Relaxed structures from a DFT study of Co on Te's site in free-standing monolayer 2H-MoTe2

They can include metastable forms and reference structures, such as a clean host or a free molecule. Learned potentials proposed many of the starting structures, and made any amorphous part.

A slab (CoMo36Te71, charge +1, net moment 2 μB), relaxed in HSE06:
108
Lattice="21.0747 0 0 -10.5374 18.2512 0 0 0 20" pbc="T T F"
Te 0.005 2.026 8.106
Te 3.507 2.052 8.21
Te 17.581 2.053 8.229
Te -1.768 5.042 8.229
Te 1.771 5.062 8.211
Te -8.804 17.231 8.208
Te 8.795 17.228 8.207
Te 7.024 2.039 8.292
Te 10.54 2.036 8.316
Te 14.057 2.04 8.297
Te 5.273 5.071 8.294
Te 8.787 5.073 8.308
Te 12.297 5.073 8.313
Te 15.808 5.069 8.306
Te -3.519 8.1 8.299
Te -0.003 8.105 8.288
Te 3.52 8.108 8.286
Te 7.032 8.11 8.303
Te 10.541 8.109 8.318
Te 14.049 8.108 8.313
Te -5.273 11.147 8.316
Te 8.786 11.147 8.302
Te 12.294 11.146 8.306
Te -1.762 11.15 8.297
Te 1.758 11.152 8.293
Te 5.274 11.15 8.307
Te -7.035 14.191 8.29
Te -3.517 14.193 8.296
Te -0.002 14.196 8.305
Te 3.514 14.195 8.292
Te 7.031 14.19 8.284
Te 10.539 14.191 8.291
Te -5.276 17.242 8.286
Te -1.757 17.243 8.296
Te 1.756 17.244 8.296
Te 5.273 17.243 8.286
Mo -0.005 0.079 9.945
Mo 1.685 3.006 9.948
Mo 3.443 0.04 10.014
Mo 17.627 0.034 10.019
Mo -1.662 2.988 9.973
Mo 0.003 6.011 10.021
Mo 7.015 0.016 10.075
Mo 14.059 0.013 10.078
Mo 5.229 3.031 10.063
Mo 8.767 3.048 10.096
Mo 12.31 3.047 10.1
Mo 15.849 3.03 10.074
Mo -3.48 6.052 10.075
Mo 3.486 6.061 10.06
Mo 7.025 6.083 10.092
Mo 10.539 6.08 10.105
Mo 14.055 6.081 10.102
Mo -1.763 9.111 10.079
Mo 1.765 9.112 10.073
Mo 5.268 9.111 10.089
Mo 8.78 9.126 10.099
Mo 12.298 9.126 10.104
Mo 15.809 9.108 10.1
Mo -3.511 12.169 10.091
Mo -0.001 12.156 10.085
Mo 3.511 12.169 10.084
Mo 7.038 12.176 10.087
Mo 10.538 12.168 10.089
Mo 14.037 12.176 10.094
Mo -5.287 15.211 10.074
Mo -1.769 15.216 10.085
Mo 1.766 15.216 10.084
Mo 5.285 15.209 10.071
Mo 8.788 15.244 10.056
Mo -8.792 15.25 10.061
Mo -0.001 18.249 10.091
Co 0.076 1.981 11.763
Te 3.396 2.027 11.813
Te 17.679 2.021 11.822
Te -1.692 4.971 11.823
Te 1.707 4.982 11.812
Te 0.003 8.055 11.829
Te -8.84 17.339 11.812
Te -5.324 17.269 11.824
Te 5.32 17.263 11.827
Te 8.833 17.324 11.809
Te 6.988 2.032 11.868
Te 10.537 2.029 11.876
Te 14.087 2.028 11.873
Te 5.247 5.059 11.855
Te 8.774 5.068 11.89
Te 12.301 5.067 11.894
Te 15.832 5.055 11.869
Te -3.495 8.08 11.874
Te 3.5 8.083 11.864
Te 7.02 8.108 11.885
Te 10.537 8.112 11.89
Te 14.056 8.107 11.894
Te -1.755 11.14 11.873
Te 1.757 11.14 11.869
Te -5.27 11.154 11.876
Te 5.271 11.153 11.868
Te 8.782 11.161 11.884
Te 12.291 11.161 11.888
Te -7.048 14.226 11.866
Te -3.527 14.206 11.872
Te 0 14.196 11.864
Te 3.526 14.203 11.868
Te 7.045 14.221 11.862
Te 10.535 14.22 11.853
Te -1.772 17.245 11.872
Te 1.769 17.243 11.873

A slab (CoMo36Te71, charge +1, net moment 4 μB), relaxed in HSE06:
108
Lattice="21.0747 0 0 -10.5374 18.2512 0 0 0 20" pbc="T T F"
Te -0.024 2.014 8.15
Te -1.773 5.132 8.124
Te -8.736 17.192 8.124
Te 3.482 2.046 8.234
Te 17.542 2.025 8.215
Te 1.757 5.035 8.234
Te 5.245 17.224 8.244
Te 8.768 17.222 8.215
Te 7.015 2.039 8.281
Te 10.527 2.036 8.294
Te 14.044 2.038 8.282
Te 5.259 5.064 8.293
Te 8.774 5.072 8.298
Te 12.286 5.072 8.296
Te 15.801 5.08 8.263
Te -3.522 8.12 8.273
Te 0.008 8.116 8.272
Te 3.517 8.098 8.281
Te 7.023 8.104 8.298
Te 10.529 8.107 8.296
Te 14.039 8.115 8.282
Te 5.27 11.141 8.294
Te 8.78 11.146 8.296
Te 12.291 11.143 8.282
Te -5.27 11.153 8.283
Te -1.754 11.16 8.272
Te 1.763 11.154 8.282
Te -7.023 14.183 8.273
Te -3.506 14.194 8.272
Te 0.003 14.198 8.285
Te 3.516 14.191 8.288
Te 7.03 14.186 8.282
Te 10.543 14.187 8.263
Te -5.261 17.242 8.272
Te -1.752 17.243 8.283
Te 1.754 17.243 8.288
Mo -1.735 3.17 9.907
Mo -10.416 18.206 9.908
Mo 3.446 0.008 10.008
Mo 1.666 2.991 9.991
Mo 15.83 3.06 10.044
Mo -0.026 6.023 10.007
Mo -3.474 6.053 10.032
Mo 8.809 15.221 10.044
Mo -8.789 15.258 10.033
Mo 7.006 18.241 10.015
Mo 7.023 0.015 10.063
Mo 10.537 0.006 10.077
Mo 14.073 0.001 10.064
Mo 5.228 3.023 10.063
Mo 8.764 3.045 10.084
Mo 12.294 3.041 10.08
Mo 3.476 6.058 10.063
Mo 7.014 6.078 10.087
Mo 10.532 6.084 10.088
Mo 14.06 6.09 10.07
Mo -1.76 9.126 10.053
Mo 1.768 9.117 10.063
Mo 5.262 9.109 10.083
Mo 8.779 9.121 10.087
Mo 12.288 9.123 10.08
Mo 15.797 9.12 10.069
Mo -3.509 12.17 10.066
Mo 0 12.163 10.069
Mo 3.517 12.164 10.077
Mo 7.024 12.168 10.079
Mo 10.548 12.174 10.07
Mo 14.041 12.163 10.069
Mo -5.27 15.206 10.053
Mo -1.76 15.212 10.069
Mo 1.761 15.212 10.073
Mo 5.281 15.229 10.064
Co -0.267 1.874 11.59
Te 3.401 2.009 11.813
Te 14.083 2.037 11.847
Te 17.668 2.042 11.774
Te -1.715 5.031 11.844
Te 1.684 4.983 11.813
Te 15.834 5.073 11.839
Te -3.503 8.087 11.832
Te -0.001 8.069 11.811
Te -7.041 14.216 11.832
Te 7.049 14.219 11.847
Te 10.554 14.218 11.839
Te -8.794 17.293 11.844
Te -5.306 17.258 11.812
Te 8.846 17.321 11.774
Te 6.99 2.027 11.862
Te 10.532 2.031 11.868
Te 5.237 5.051 11.855
Te 8.771 5.067 11.877
Te 12.303 5.071 11.865
Te 3.494 8.082 11.862
Te 7.018 8.105 11.876
Te 10.536 8.111 11.876
Te 14.052 8.111 11.867
Te -1.756 11.145 11.854
Te 1.755 11.144 11.857
Te 5.268 11.147 11.868
Te -5.268 11.154 11.854
Te 8.786 11.161 11.865
Te 12.294 11.155 11.866
Te -3.52 14.2 11.854
Te -0.001 14.195 11.855
Te 3.525 14.201 11.856
Te -1.766 17.241 11.858
Te 1.767 17.246 11.856
Te 5.287 17.248 11.853

A slab (CoMo36Te71, net moment 5 μB), relaxed in HSE06:
108
Lattice="21.0747 0 0 -10.5374 18.2512 0 0 0 20" pbc="T T F"
Te 0 2.028 8.151
Te 3.538 2.019 8.184
Te 17.537 2.019 8.184
Te -1.762 5.096 8.184
Te 1.762 5.096 8.184
Te -8.761 17.219 8.184
Te 8.76 17.219 8.184
Te 7.032 2.03 8.258
Te 10.537 2.03 8.277
Te 14.043 2.03 8.258
Te 5.269 5.07 8.264
Te 8.783 5.071 8.271
Te 12.292 5.071 8.271
Te 15.806 5.07 8.264
Te -3.518 8.117 8.257
Te 0 8.127 8.254
Te 3.518 8.117 8.257
Te 7.027 8.112 8.271
Te 10.537 8.111 8.282
Te 14.047 8.112 8.271
Te -5.271 11.152 8.277
Te -1.758 11.159 8.261
Te 1.758 11.159 8.261
Te 5.271 11.152 8.277
Te 8.782 11.151 8.271
Te 12.293 11.151 8.271
Te -7.023 14.188 8.257
Te -3.509 14.191 8.261
Te 0 14.195 8.272
Te 3.509 14.191 8.261
Te 7.023 14.188 8.257
Te 10.537 14.195 8.264
Te -5.256 17.23 8.254
Te -1.751 17.236 8.261
Te 1.751 17.236 8.261
Te 5.256 17.23 8.254
Mo 1.76 3.045 9.931
Mo 19.314 3.045 9.931
Mo 10.537 18.246 9.931
Mo 3.492 0.011 10.002
Mo 7.03 0.004 10.044
Mo 14.045 0.004 10.044
Mo 17.582 0.011 10.002
Mo 5.249 3.025 10.03
Mo 15.825 3.025 10.03
Mo -3.488 6.076 10.029
Mo 0 6.061 10.002
Mo 3.488 6.076 10.029
Mo -1.763 9.128 10.043
Mo 1.762 9.128 10.043
Mo -8.776 15.234 10.03
Mo -5.27 15.203 10.044
Mo 5.27 15.203 10.044
Mo 8.776 15.234 10.029
Mo 8.773 3.045 10.058
Mo 12.302 3.045 10.058
Mo 7.025 6.084 10.055
Mo 10.537 6.079 10.064
Mo 14.05 6.084 10.055
Mo 5.267 9.116 10.057
Mo 8.777 9.128 10.064
Mo 12.298 9.128 10.064
Mo 15.807 9.116 10.057
Mo -3.507 12.17 10.055
Mo 0 12.161 10.053
Mo 3.507 12.17 10.055
Mo 7.032 12.173 10.057
Mo 10.537 12.167 10.055
Mo 14.042 12.173 10.058
Mo -1.762 15.212 10.053
Mo 1.762 15.212 10.053
Mo 0 18.245 10.055
Co 0 2.024 11.511
Te 3.442 2.022 11.794
Te 7.001 2.028 11.833
Te 10.537 2.028 11.838
Te 14.073 2.028 11.833
Te 17.632 2.022 11.794
Te -1.716 5.013 11.793
Te 1.716 5.013 11.793
Te 5.246 5.057 11.816
Te 8.774 5.068 11.849
Te 12.3 5.068 11.849
Te 15.828 5.057 11.816
Te -3.501 8.091 11.833
Te 0 8.087 11.806
Te 3.501 8.091 11.833
Te 7.02 8.107 11.849
Te 10.537 8.112 11.847
Te 14.055 8.107 11.849
Te -1.755 11.147 11.841
Te 1.755 11.147 11.841
Te -5.269 11.153 11.838
Te 5.268 11.153 11.838
Te 8.783 11.16 11.849
Te 12.292 11.16 11.849
Te -7.037 14.215 11.833
Te -3.518 14.199 11.841
Te 0 14.195 11.835
Te 3.518 14.199 11.841
Te 7.037 14.215 11.833
Te 10.537 14.221 11.816
Te -5.29 17.249 11.806
Te -1.762 17.24 11.841
Te 1.762 17.24 11.841
Te 5.29 17.249 11.806
Te -8.811 17.3 11.793
Te 8.811 17.3 11.793

A slab (CoMo36Te71, charge +2, net moment 1 μB), relaxed in HSE06:
108
Lattice="21.0747 0 0 -10.5374 18.2512 0 0 0 20" pbc="T T F"
Te 0.011 2.022 8.106
Te 3.505 2.051 8.207
Te 17.586 2.055 8.228
Te -1.768 5.037 8.229
Te 1.77 5.065 8.211
Te -8.805 17.233 8.206
Te 8.792 17.228 8.209
Te 7.02 2.043 8.29
Te 10.539 2.036 8.313
Te 14.058 2.039 8.297
Te 5.272 5.068 8.295
Te 8.784 5.073 8.306
Te 12.297 5.076 8.309
Te 15.81 5.068 8.295
Te -3.517 8.099 8.298
Te -0.001 8.103 8.28
Te 3.518 8.108 8.283
Te 7.029 8.112 8.307
Te 10.541 8.11 8.315
Te 14.047 8.107 8.309
Te -5.274 11.149 8.314
Te -1.764 11.149 8.292
Te 5.276 11.149 8.302
Te 8.783 11.15 8.306
Te 12.293 11.15 8.306
Te 1.757 11.152 8.295
Te -7.04 14.193 8.289
Te -3.52 14.195 8.294
Te -0.003 14.197 8.3
Te 3.514 14.195 8.294
Te 7.031 14.192 8.281
Te 10.541 14.193 8.294
Te -5.279 17.243 8.292
Te -1.76 17.244 8.294
Te 1.756 17.247 8.29
Te 5.275 17.242 8.278
Mo -0.003 0.075 9.947
Mo 1.69 3.006 9.948
Mo 3.437 0.044 10.017
Mo 17.619 0.036 10.019
Mo -1.653 2.983 9.978
Mo -0.003 6.016 10.021
Mo 7.018 0.023 10.077
Mo 14.062 0.005 10.075
Mo 5.223 3.025 10.067
Mo 8.767 3.047 10.096
Mo 15.85 3.036 10.071
Mo 12.307 3.052 10.096
Mo -3.485 6.049 10.072
Mo 3.49 6.065 10.061
Mo 7.024 6.083 10.094
Mo 10.537 6.08 10.105
Mo 14.062 6.077 10.099
Mo -1.754 9.112 10.077
Mo 1.761 9.108 10.073
Mo 5.26 9.115 10.091
Mo 8.783 9.125 10.102
Mo 12.297 9.128 10.105
Mo 15.805 9.109 10.097
Mo -3.51 12.171 10.091
Mo -0.01 12.158 10.084
Mo 3.519 12.164 10.085
Mo 7.029 12.181 10.09
Mo 10.538 12.168 10.093
Mo 14.039 12.178 10.096
Mo -5.292 15.205 10.077
Mo -1.766 15.216 10.085
Mo 1.76 15.223 10.083
Mo 5.286 15.213 10.071
Mo 8.785 15.239 10.059
Mo -8.79 15.258 10.066
Mo -0.002 18.247 10.09
Co 0.098 1.969 11.771
Te 3.39 2.027 11.823
Te 17.68 2.024 11.823
Te -1.694 4.969 11.824
Te 1.706 4.985 11.809
Te 0.003 8.054 11.835
Te -8.841 17.344 11.822
Te -5.325 17.27 11.824
Te 5.32 17.264 11.832
Te 8.828 17.323 11.808
Te 6.987 2.036 11.874
Te 10.538 2.029 11.877
Te 14.088 2.028 11.868
Te 5.245 5.057 11.86
Te 8.773 5.068 11.893
Te 12.303 5.069 11.894
Te 15.834 5.054 11.874
Te -3.494 8.079 11.869
Te 3.497 8.082 11.87
Te 7.017 8.109 11.887
Te 10.539 8.111 11.894
Te 14.055 8.105 11.894
Te -1.758 11.138 11.877
Te 1.755 11.139 11.866
Te -5.269 11.153 11.878
Te 5.271 11.153 11.878
Te 8.779 11.162 11.886
Te 12.292 11.162 11.892
Te -7.051 14.226 11.874
Te -3.527 14.207 11.874
Te -0.001 14.196 11.867
Te 3.524 14.204 11.865
Te 7.042 14.224 11.869
Te 10.536 14.222 11.858
Te -1.773 17.245 11.874
Te 1.77 17.247 11.876

A slab (CoMo36Te71, charge -1, net moment 2 μB), relaxed in r2SCAN+rVV10:
108
Lattice="21.2375 0 0 -10.6187 18.3922 0 0 0 20" pbc="T T F"
Te -1.798 5.252 8.093
Te -8.737 17.273 8.09
Te -0.072 2.002 8.165
Te 17.674 2.061 8.199
Te -3.553 8.233 8.249
Te -7.034 14.263 8.248
Te 8.853 17.345 8.201
Te 3.463 2.042 8.276
Te 7.046 2.046 8.308
Te 10.604 2.049 8.326
Te 14.153 2.056 8.294
Te 1.731 5.043 8.278
Te 5.262 5.082 8.326
Te 8.814 5.099 8.326
Te 12.363 5.106 8.306
Te 15.913 5.121 8.271
Te 3.525 8.145 8.309
Te 7.052 8.15 8.326
Te 0.01 8.213 8.266
Te 10.593 8.16 8.318
Te 14.142 8.179 8.284
Te -5.297 11.246 8.279
Te 5.308 11.226 8.327
Te 8.834 11.221 8.306
Te 12.384 11.224 8.284
Te -1.75 11.269 8.275
Te 1.788 11.254 8.301
Te -3.503 14.307 8.274
Te 0.028 14.321 8.306
Te 3.561 14.315 8.309
Te 7.088 14.297 8.296
Te 10.621 14.288 8.272
Te -5.27 17.36 8.265
Te -1.748 17.379 8.3
Te 1.789 17.384 8.309
Te 5.34 17.388 8.308
Mo -1.814 3.266 9.884
Mo -10.46 18.255 9.883
Mo 17.772 0.046 10.048
Mo 1.588 2.958 10.042
Mo -0.058 6.133 10.01
Mo -3.522 6.178 10.013
Mo -8.798 15.319 10.012
Mo -7.106 18.341 10.009
Mo 14.179 0.022 10.094
Mo 5.242 3.026 10.095
Mo 8.815 3.058 10.115
Mo 12.394 3.071 10.104
Mo 15.957 3.067 10.053
Mo 3.472 6.092 10.095
Mo 7.04 6.108 10.122
Mo 10.597 6.117 10.112
Mo 14.145 6.141 10.076
Mo -5.315 9.207 10.069
Mo -1.776 9.224 10.056
Mo 1.77 9.205 10.087
Mo 5.286 9.172 10.116
Mo 8.826 9.185 10.112
Mo 12.381 9.192 10.089
Mo 10.621 12.247 10.076
Mo -7.072 12.251 10.069
Mo -3.522 12.271 10.074
Mo 0.012 12.27 10.09
Mo 3.544 12.274 10.107
Mo 7.087 12.265 10.105
Mo -5.287 15.306 10.055
Mo -1.757 15.333 10.089
Mo 1.797 15.343 10.103
Mo 5.338 15.336 10.095
Mo 8.865 15.355 10.054
Mo -3.531 18.388 10.086
Mo 0.012 18.39 10.106
Co -0.544 1.726 11.15
Te 3.373 1.976 11.834
Te 17.842 2.115 11.823
Te 1.628 4.997 11.833
Te -1.769 5.125 11.822
Te 15.963 5.128 11.825
Te -3.535 8.181 11.845
Te -0.019 8.156 11.835
Te -7.07 14.305 11.845
Te 10.653 14.328 11.825
Te -8.832 17.362 11.822
Te -5.334 17.363 11.833
Te 8.983 17.466 11.822
Te 7.023 2.025 11.894
Te 10.615 2.046 11.894
Te 14.207 2.066 11.881
Te 5.234 5.065 11.893
Te 8.821 5.096 11.91
Te 12.395 5.114 11.892
Te 3.496 8.135 11.895
Te 7.054 8.157 11.91
Te 10.612 8.171 11.893
Te 14.163 8.178 11.874
Te -5.3 11.245 11.864
Te -1.764 11.243 11.872
Te 1.771 11.241 11.891
Te 5.31 11.236 11.895
Te 8.857 11.244 11.893
Te 12.394 11.243 11.874
Te -3.533 14.308 11.872
Te 0.015 14.314 11.883
Te 3.569 14.324 11.897
Te 7.123 14.339 11.881
Te -1.769 17.371 11.89
Te 1.801 17.387 11.897
Te 5.383 17.414 11.853

A slab (CoMo36Te71, charge -1, net moment 2 μB), relaxed in r2SCAN+rVV10:
108
Lattice="21.2375 0 0 -10.6187 18.3922 0 0 0 20" pbc="T T F"
Te 3.676 1.997 8.093
Te 17.558 1.996 8.094
Te 7.134 2.025 8.246
Te 14.101 2.025 8.246
Te -0.001 2.128 8.169
Te -1.796 5.117 8.206
Te 1.793 5.117 8.205
Te 10.617 2.029 8.273
Te 5.323 5.115 8.271
Te 8.858 5.12 8.28
Te 12.376 5.12 8.28
Te 15.911 5.115 8.271
Te -0.001 8.135 8.312
Te -3.552 8.17 8.296
Te 3.549 8.17 8.296
Te 7.086 8.196 8.303
Te 10.617 8.204 8.312
Te 14.149 8.197 8.303
Te -5.322 11.247 8.324
Te -1.773 11.213 8.308
Te 1.77 11.213 8.309
Te 5.32 11.247 8.324
Te 8.856 11.276 8.322
Te 12.379 11.276 8.323
Te -7.1 14.333 8.306
Te -3.539 14.281 8.297
Te -0.001 14.27 8.302
Te 3.536 14.28 8.297
Te 7.097 14.333 8.307
Te 10.617 14.362 8.325
Te -5.284 17.342 8.264
Te -1.756 17.337 8.269
Te 1.753 17.337 8.27
Te 5.281 17.342 8.263
Te -8.889 17.44 8.28
Te 8.886 17.44 8.28
Mo 1.967 2.998 9.889
Mo 19.268 2.996 9.889
Mo 17.664 0.05 10.011
Mo 3.571 0.05 10.011
Mo -0.002 0.215 10.047
Mo 5.34 3.025 10.013
Mo 15.895 3.025 10.013
Mo 8.861 3.064 10.065
Mo 12.374 3.064 10.064
Mo -0.001 6.041 10.055
Mo 3.525 6.103 10.056
Mo 7.093 6.135 10.074
Mo 10.617 6.139 10.084
Mo 14.142 6.135 10.074
Mo 17.71 6.102 10.056
Mo -1.779 9.165 10.096
Mo 1.776 9.165 10.096
Mo 5.309 9.188 10.103
Mo 8.847 9.221 10.107
Mo 12.388 9.221 10.107
Mo 15.926 9.188 10.103
Mo -0.002 12.229 10.102
Mo -7.09 12.295 10.112
Mo -3.533 12.25 10.104
Mo 3.53 12.251 10.104
Mo 7.088 12.294 10.112
Mo 10.617 12.307 10.118
Mo -5.304 15.321 10.084
Mo -1.77 15.311 10.085
Mo 1.767 15.31 10.085
Mo 5.3 15.321 10.084
Mo -8.849 15.405 10.095
Mo 8.846 15.406 10.095
Mo -3.512 18.382 10.052
Mo -0.002 18.372 10.068
Mo 3.51 18.383 10.052
Co -0.001 2.678 11.154
Te 3.555 2.032 11.826
Te 7.084 2.034 11.842
Te 14.15 2.035 11.842
Te 17.679 2.032 11.826
Te -1.761 4.945 11.826
Te 1.758 4.946 11.827
Te 5.309 5.068 11.827
Te 15.925 5.068 11.826
Te -5.315 17.394 11.833
Te 5.312 17.394 11.833
Te -8.875 17.549 11.835
Te 8.871 17.549 11.836
Te 10.618 2.032 11.859
Te 8.849 5.102 11.87
Te 12.385 5.102 11.869
Te -3.537 8.12 11.882
Te -0.001 8.089 11.857
Te 3.534 8.12 11.882
Te 7.08 8.166 11.889
Te 10.618 8.181 11.888
Te 14.155 8.165 11.889
Te -5.315 11.241 11.893
Te -1.77 11.205 11.896
Te 1.767 11.205 11.896
Te 5.312 11.242 11.893
Te 8.851 11.27 11.907
Te 12.384 11.27 11.906
Te -3.54 14.303 11.887
Te -0.001 14.288 11.88
Te 3.537 14.303 11.887
Te -7.092 14.362 11.893
Te 7.089 14.362 11.892
Te 10.617 14.391 11.892
Te -1.77 17.362 11.867
Te 1.767 17.362 11.867

A slab (CoMo36Te71, charge -1, net moment 4 μB), relaxed in r2SCAN+rVV10:
108
Lattice="21.2375 0 0 -10.6187 18.3922 0 0 0 20" pbc="T T F"
Te 0.001 2.044 8.191
Te 3.577 2.03 8.152
Te 7.091 2.043 8.241
Te 14.147 2.043 8.241
Te 17.662 2.03 8.152
Te -1.776 5.148 8.152
Te 1.776 5.148 8.152
Te -3.544 8.186 8.241
Te 0 8.19 8.244
Te 3.544 8.186 8.241
Te -1.769 11.248 8.248
Te 1.77 11.248 8.248
Te -7.071 14.296 8.241
Te -3.532 14.302 8.248
Te 3.534 14.302 8.248
Te 7.073 14.296 8.241
Te -8.817 17.347 8.152
Te 8.819 17.347 8.152
Te -5.295 17.363 8.244
Te -1.763 17.367 8.248
Te 1.764 17.367 8.248
Te 5.296 17.363 8.244
Te 10.619 2.043 8.265
Te 5.305 5.107 8.254
Te 8.85 5.109 8.259
Te 12.388 5.109 8.259
Te 15.933 5.107 8.253
Te 7.08 8.176 8.259
Te 10.619 8.175 8.272
Te 14.158 8.176 8.259
Te -5.308 11.241 8.265
Te 5.309 11.241 8.265
Te 8.849 11.24 8.259
Te 12.39 11.24 8.259
Te 0.001 14.305 8.26
Te 10.619 14.311 8.254
Mo 1.835 3.103 9.915
Mo 19.404 3.103 9.915
Mo 10.62 18.318 9.915
Mo 3.518 0.013 9.991
Mo 7.092 0.004 10.037
Mo 14.147 0.003 10.037
Mo 17.72 0.013 9.99
Mo 5.296 3.036 10.018
Mo 15.942 3.037 10.018
Mo -3.507 6.134 10.018
Mo 0 6.105 9.991
Mo 3.507 6.134 10.018
Mo 7.08 6.131 10.048
Mo 14.159 6.131 10.047
Mo -1.778 9.205 10.036
Mo 1.778 9.205 10.036
Mo 0.001 12.257 10.048
Mo 10.619 12.262 10.047
Mo -5.305 15.316 10.036
Mo -1.773 15.329 10.048
Mo 1.774 15.329 10.048
Mo 5.307 15.316 10.037
Mo -8.829 15.355 10.018
Mo 8.831 15.355 10.018
Mo 8.842 3.066 10.051
Mo 12.396 3.066 10.051
Mo 10.619 6.124 10.058
Mo -5.305 9.19 10.051
Mo 5.306 9.19 10.051
Mo 8.843 9.2 10.058
Mo 12.395 9.2 10.058
Mo -7.083 12.269 10.051
Mo -3.53 12.267 10.05
Mo 3.531 12.267 10.05
Mo 7.084 12.269 10.051
Mo 0 18.382 10.05
Co 0 2.044 11.223
Te 3.465 2.04 11.795
Te 7.056 2.042 11.834
Te 10.619 2.041 11.839
Te 14.183 2.042 11.833
Te 17.773 2.04 11.794
Te -1.728 5.046 11.795
Te 1.728 5.046 11.795
Te 5.278 5.091 11.805
Te 8.84 5.106 11.848
Te 12.398 5.106 11.848
Te 15.96 5.091 11.805
Te 0 8.145 11.799
Te -3.525 8.155 11.833
Te 3.526 8.155 11.833
Te 7.071 8.169 11.848
Te 10.619 8.175 11.846
Te 14.167 8.169 11.848
Te -5.306 11.241 11.838
Te -1.767 11.234 11.843
Te 1.768 11.234 11.843
Te 5.308 11.242 11.839
Te 8.851 11.251 11.848
Te 12.388 11.25 11.848
Te -7.088 14.328 11.833
Te -3.543 14.31 11.843
Te 0.001 14.305 11.837
Te 3.544 14.31 11.843
Te 7.09 14.328 11.833
Te 10.619 14.343 11.805
Te -8.882 17.439 11.795
Te -5.334 17.386 11.799
Te -1.775 17.372 11.843
Te 1.777 17.372 11.843
Te 5.335 17.386 11.799
Te 8.883 17.439 11.794

A slab (CoMo36Te71, charge -1), relaxed in r2SCAN+rVV10:
108
Lattice="21.2375 0 0 -10.6187 18.3922 0 0 0 20" pbc="T T F"
Te -1.796 5.246 8.074
Te -8.743 17.279 8.074
Te -0.069 2.004 8.159
Te -3.551 8.232 8.24
Te -7.035 14.267 8.24
Te 10.61 2.048 8.33
Te 14.168 2.046 8.325
Te 17.679 2.044 8.26
Te 3.466 2.057 8.261
Te 7.052 2.053 8.308
Te 1.745 5.038 8.261
Te 5.274 5.089 8.322
Te 8.824 5.102 8.326
Te 12.372 5.101 8.311
Te 15.919 5.111 8.279
Te 3.534 8.146 8.308
Te 0.015 8.198 8.27
Te 7.06 8.157 8.327
Te 10.597 8.162 8.314
Te 14.145 8.177 8.28
Te -5.296 11.247 8.269
Te 1.788 11.25 8.302
Te 5.309 11.23 8.33
Te 8.834 11.23 8.311
Te 12.384 11.228 8.28
Te -1.749 11.266 8.269
Te -3.506 14.31 8.269
Te 0.025 14.32 8.307
Te 3.556 14.313 8.326
Te 7.086 14.313 8.325
Te 10.615 14.297 8.279
Te -5.281 17.371 8.27
Te -1.752 17.382 8.301
Te 1.785 17.381 8.326
Te 5.319 17.376 8.316
Te 8.839 17.355 8.26
Mo -1.772 3.265 9.911
Mo -10.447 18.292 9.91
Mo 1.601 2.968 10.007
Mo -0.04 6.099 10.004
Mo -3.517 6.184 10.01
Mo -1.777 9.22 10.049
Mo -8.792 15.319 10.01
Mo -5.292 15.309 10.049
Mo -7.126 18.373 10.004
Mo 7.083 0.005 10.085
Mo 10.621 0 10.114
Mo 14.176 -0.001 10.12
Mo 5.243 3.035 10.093
Mo 8.819 3.061 10.116
Mo 12.391 3.068 10.115
Mo 15.964 3.084 10.08
Mo 3.48 6.089 10.093
Mo 7.048 6.113 10.12
Mo 10.604 6.122 10.111
Mo 14.154 6.144 10.078
Mo -5.312 9.209 10.062
Mo 1.776 9.197 10.085
Mo 5.29 9.173 10.117
Mo 8.835 9.189 10.112
Mo 12.386 9.195 10.084
Mo -7.069 12.253 10.062
Mo -3.523 12.271 10.066
Mo 0.008 12.266 10.088
Mo 3.541 12.264 10.114
Mo 7.083 12.262 10.115
Mo 10.628 12.252 10.078
Mo -1.762 15.332 10.088
Mo 1.782 15.334 10.115
Mo 5.316 15.344 10.12
Mo 8.883 15.35 10.08
Mo 7.071 18.388 10.128
Co 20.05 1.357 10.843
Te 3.365 1.996 11.826
Te 1.641 4.981 11.827
Te -1.772 5.13 11.825
Te 15.97 5.146 11.839
Te -0.017 8.139 11.823
Te -3.534 8.187 11.842
Te -7.065 14.304 11.842
Te 10.672 14.324 11.84
Te -8.833 17.358 11.824
Te -5.348 17.374 11.823
Te 7.023 2.031 11.893
Te 10.611 2.047 11.903
Te 14.203 2.065 11.892
Te 17.799 2.095 11.905
Te 5.245 5.072 11.892
Te 8.828 5.101 11.91
Te 12.401 5.119 11.894
Te 3.5 8.132 11.893
Te 7.062 8.161 11.909
Te 10.62 8.175 11.893
Te 14.167 8.184 11.87
Te -5.299 11.246 11.857
Te -1.768 11.239 11.866
Te 1.763 11.23 11.891
Te 5.309 11.232 11.903
Te 8.864 11.246 11.895
Te 12.401 11.243 11.87
Te -3.54 14.307 11.866
Te 0 14.305 11.889
Te 3.551 14.309 11.911
Te 7.12 14.334 11.891
Te -1.781 17.37 11.891
Te 1.779 17.379 11.91
Te 5.327 17.381 11.926
Te 8.942 17.433 11.906
